Relaxed structures: P63/mmc Zr(0001) on Fd-3m ZrW2(111)

3 cells of Zr(0001) on 1 of ZrW2(111), with [01-10] along [10-1]; the film is strained by −4.0% and −4.0% in the plane and +3.0% along its normal. The learned potential PET-MAD placed the film on the substrate, for up to three pairs of terminations. DFT then relaxed up to 6 Å on each side of the interface, with the rest of the substrate held and the rest of the film rigid, and the same atoms of each slab alone.

The interface (W12Zr21), relaxed in r2SCAN+rVV10:
33
Lattice="5.3788 0 0 -2.6894 4.6582 0 0 0 38.4" pbc="T T F"
Zr 2.7 1.557 7.115
W 0.01 0.001 7.611
Zr 0.014 3.105 8.099
W 1.354 0.778 9.687
W 4.036 0.78 9.691
W 2.696 3.099 9.69
Zr 0.003 3.104 11.349
W 2.692 1.552 11.888
Zr 0 0 12.447
W 2.688 0.001 14.091
W -1.346 2.331 14.092
W 1.346 2.328 14.089
Zr 5.377 0.001 15.743
W 0 3.107 16.273
Zr 2.69 1.554 16.843
W 0.002 1.547 18.48
W -1.348 3.888 18.482
W 1.353 3.888 18.479
Zr 2.693 1.559 20.115
Zr 0.005 0.01 20.966
Zr 0.009 3.114 21.03
Zr 3.575 0.098 23.455
Zr 0.982 1.536 23.456
Zr 3.523 3.059 23.452
Zr 0 0.008 26.21
Zr 2.69 1.561 26.21
Zr 0 3.114 26.21
Zr 3.581 0.003 28.865
Zr 0.891 1.556 28.865
Zr 3.581 3.108 28.865
Zr 0 0.006 31.351
Zr 2.689 1.558 31.351
Zr 0 3.111 31.351

The strained slab of P63/mmc Zr(0001) alone (Zr15), relaxed in r2SCAN+rVV10:
15
Lattice="5.3788 0 0 -2.6894 4.6582 0 0 0 24" pbc="T T F"
Zr 2.674 1.539 6.823
Zr -0.004 0.041 7.051
Zr 0.032 3.124 7.082
Zr 3.566 0.056 9.512
Zr 0.945 1.55 9.516
Zr 3.545 3.065 9.459
Zr 0.011 0.019 12.208
Zr 2.7 1.572 12.208
Zr 0.011 3.124 12.208
Zr 3.591 0.014 14.863
Zr 0.902 1.566 14.863
Zr -1.788 3.119 14.863
Zr 0.01 0.016 17.35
Zr 2.699 1.569 17.35
Zr 0.01 3.122 17.35
